Relaxed surfaces of COsTh4Sb2 (P-3m1)

Miller indices refer to the conventional cell with roughly a = 4.0 Å, c = 14.8 Å. A slab's termination, or an adsorbate's site, needn't be the most stable one. Unless it was free, the lattice is the bulk crystal's, which may come from another functional.

A (10-11) slab (8 C, 8 Os, 16 Sb and 32 Th atoms), relaxed in r2SCAN:
64
Lattice="8.2649 0 0 2.0662 15.1439 0 0 0 29.5298" pbc="T T F"
Sb 8.217 11.268 8.037
Sb 4.199 11.376 8.013
Th 2.119 9.103 8.929
Th 6.157 9.06 8.904
C 2.06 14.999 9.097
Os 8.281 7.296 9.491
Os 4.121 7.409 9.502
Th 1.979 0.784 9.622
Th 6.286 0.801 9.635
Th 2.06 12.865 9.847
Th 6.205 12.93 10.063
Th 2.026 5.55 10.324
Th 6.248 5.54 10.321
Sb 4.127 3.035 10.516
Sb 8.276 2.954 10.721
C 4.27 14.17 11.364
C 8.123 14.171 11.36
Sb 2.064 10.426 11.85
Sb 6.205 10.423 11.79
Th 4.117 8.019 12.311
Th 8.284 7.997 12.295
Th 4.135 0.127 12.825
Th 8.266 0.078 12.792
Os 6.197 6.21 13.035
Os 2.078 6.212 13.081
Th 4.152 12.329 13.39
Th 8.248 12.332 13.396
Th 4.14 4.4 13.608
Th 8.271 4.449 13.702
Sb 2.039 2.023 14.271
Sb 6.233 2.027 14.274
C 6.192 13.423 14.776
C 2.073 13.482 14.754
Sb 4.16 9.738 15.259
Sb 8.23 9.734 15.256
Th 6.193 7.312 15.828
Th 2.059 7.361 15.922
Th 4.113 14.576 16.14
Th 8.282 14.573 16.133
Os 4.12 5.549 16.448
Os 8.266 5.551 16.495
Th 2.064 11.634 16.705
Th 6.197 11.683 16.738
Th 2.082 3.742 17.219
Th 6.18 3.764 17.235
Sb 4.135 1.335 17.68
Sb 8.259 1.337 17.739
C 3.995 12.735 18.166
C 8.407 12.734 18.17
Sb 6.188 8.807 18.809
Sb 2.072 8.726 19.014
Th 4.173 6.211 19.206
Th 8.215 6.22 19.209
Th 2.06 13.974 19.466
Th 6.205 14.04 19.683
Th 4.22 10.977 19.908
Th 8.178 10.96 19.894
Os 2.078 4.352 20.028
Os 6.183 4.464 20.039
C 6.205 11.906 20.433
Th 4.08 2.658 20.601
Th 8.307 2.701 20.625
Sb 2 0.385 21.517
Sb 6.247 0.493 21.493

A (10-11) slab (4 C, 4 Os, 8 Sb and 16 Th atoms), relaxed in r2SCAN with the first 12 atoms held:
32
Lattice="4.1324 0 0 2.0662 15.1439 0 0 0 29.2064" pbc="T T F"
Th 4.132 8.114 12.239
Th 4.132 0.223 12.775
Os 2.066 6.303 13.026
Th 4.132 12.383 13.277
Th 4.132 4.492 13.813
Sb 2.066 2.027 14.442
C 2.066 13.452 14.765
Sb 4.132 9.734 15.088
Th 2.066 7.269 15.716
Th 4.132 14.522 16.253
Os 4.132 5.458 16.504
Th 2.066 11.538 16.755
Sb 4.132 11.297 7.924
Th 2.066 9.094 8.868
C 0 0 9.217
Os 4.132 7.376 9.444
Th 2.066 0.955 9.644
Th 2.066 12.986 9.763
Th 2.066 5.588 10.34
Sb 4.132 3.161 10.819
C 4.132 14.279 11.638
Sb 2.066 10.5 11.72
Th 2.066 3.661 17.325
Sb 4.132 1.244 17.835
C 4.132 12.63 18.145
Sb 2.066 8.832 18.916
Th 4.132 6.188 19.19
Th 2.066 13.85 19.524
Th 4.132 11.011 19.876
Os 2.066 4.345 20.043
Th 4.132 2.59 20.687
Sb 2.066 0.23 21.452

A (0001) slab (2 C, 2 Os, 4 Sb and 8 Th atoms), relaxed in r2SCAN with the first 6 atoms held:
16
Lattice="4.1324 0 0 0 7.1576 0 0 0 28.088" pbc="T T F"
C 0 0 11.347
C 2.066 3.579 11.347
Th 0 2.386 12.737
Th 2.066 5.965 12.737
Sb 2.066 1.193 14.884
Sb 0 4.772 14.884
Sb 2.066 4.22 7.475
Sb 0 2.198 7.587
Th 2.066 1.334 10.037
Th 0 4.783 10.051
Th 0 2.386 17.116
Th 2.066 5.962 17.113
Os 0 0 18.784
Os 2.066 3.579 18.79
Th 2.066 1.193 20.146
Th 0 4.773 20.15

A (10-10) slab (3 C, 3 Os, 6 Sb and 12 Th atoms), relaxed in r2SCAN with the first 8 atoms held:
24
Lattice="4.1324 0 0 0 14.715 0 0 0 27.5494" pbc="T T F"
Sb 2.066 3.537 12.582
Th 2.066 8.931 12.582
Th 2.066 13.325 12.582
C 0 0 13.775
Os 0 7.357 13.775
Th 2.066 1.39 14.968
Th 2.066 5.784 14.968
Sb 2.066 11.178 14.968
Sb 2.066 11.245 7.842
Th 0 9.124 9.089
Th 0 13.323 9.252
Os 2.066 7.547 10.124
C 2.066 14.444 10.402
Th 0 5.958 11.374
Sb 0 11.17 11.473
Th 0 1.299 11.6
Th 0 13.416 15.949
Sb 0 3.545 16.077
Th 0 8.757 16.176
C 2.066 0.271 17.147
Os 2.066 7.168 17.425
Th 0 1.392 18.297
Th 0 5.591 18.46
Sb 2.066 3.47 19.708

A (10-12) slab (4 C, 4 Os, 8 Sb and 16 Th atoms), relaxed in r2SCAN:
32
Lattice="4.1324 0 0 0 16.3634 0 0 0 28.3495" pbc="T T F"
Th 2.066 16.175 8.373
Sb 0 11.076 8.728
Th 2.066 8.62 9.027
Os 0 6.753 9.207
Sb 0 2.01 9.352
Th 2.066 4.767 9.669
C 2.066 14.894 10.157
Th 2.066 12.471 10.802
Th 0 15.487 11.413
Th 0 6.878 12.046
Sb 2.066 9.467 12.064
Os 2.066 4.937 12.465
C 0 13.199 12.622
Th 0 3.124 12.818
Sb 2.066 0.684 13.208
Th 0 10.979 13.975
Th 2.066 13.921 14.374
Sb 0 7.852 15.141
Th 2.066 5.412 15.532
C 2.066 11.701 15.728
Os 0 3.599 15.885
Th 2.066 1.658 16.303
Sb 0 15.432 16.285
Th 2.066 9.413 16.936
Th 0 12.429 17.547
C 0 10.006 18.192
Th 0 3.769 18.68
Sb 2.066 6.526 18.997
Os 2.066 1.783 19.142
Th 0 16.28 19.322
Sb 2.066 13.824 19.621
Th 0 8.725 19.976

A (10-13) slab (8 C, 8 Os, 16 Sb and 32 Th atoms), relaxed in r2SCAN:
64
Lattice="8.2649 0 0 2.0662 18.2154 0 0 0 27.1843" pbc="T T F"
C 2.063 17.803 8.81
Sb 2.096 3.671 8.851
Sb 6.173 3.705 8.857
Os 2.063 8.188 9.225
Os 6.205 8.227 9.188
Th 2.063 15.572 9.205
Th 4.112 6.146 9.342
Th 4.141 9.982 9.274
Th 8.259 9.986 9.275
Sb 6.199 12.518 9.292
Th 8.285 6.116 9.359
Sb 2.069 12.406 9.365
Th 6.197 15.578 9.393
Th 1.915 0.444 9.694
Th 6.348 0.45 9.689
C 4.139 16.046 10.657
C 8.254 16.047 10.654
Th 4.143 13.554 11.828
Th 8.254 13.555 11.828
Sb 4.135 1.387 11.862
Sb 8.261 1.426 11.922
Th 2.063 7.915 12.041
Th 6.202 7.895 12
Th 2.084 3.945 12.105
Th 6.181 3.959 12.109
Os 4.129 5.925 12.136
Os 8.268 5.908 12.136
Sb 4.159 10.415 12.398
Sb 8.238 10.418 12.397
Th 2.067 16.425 12.641
Th 6.197 16.469 12.661
C 2.065 13.999 13.545
C 6.2 13.994 13.639
Th 2.068 11.525 14.523
Th 6.198 11.568 14.543
Sb 4.106 17.578 14.787
Sb 8.292 17.575 14.787
Os 2.069 3.853 15.048
Os 6.195 3.87 15.048
Th 4.136 1.863 15.143
Th 4.114 5.833 15.08
Th 8.282 5.819 15.075
Th 8.261 1.883 15.184
Sb 2.064 8.39 15.322
Sb 6.203 8.351 15.262
Th 4.122 14.439 15.356
Th 8.276 14.438 15.356
C 4.126 11.947 16.527
C 8.276 11.946 16.531
Th 4.284 9.334 17.491
Th 8.116 9.327 17.495
Th 2.086 3.631 17.842
Th 6.179 3.662 17.825
Th 2.068 12.415 17.791
Sb 6.196 15.587 17.819
Sb 2.066 15.475 17.892
Th 4.124 18.011 17.91
Th 8.271 18.007 17.909
Os 4.136 1.59 17.959
Os 8.258 1.551 17.996
Th 6.202 12.421 17.98
Sb 4.103 6.107 18.333
Sb 8.29 6.073 18.328
C 6.202 10.19 18.375
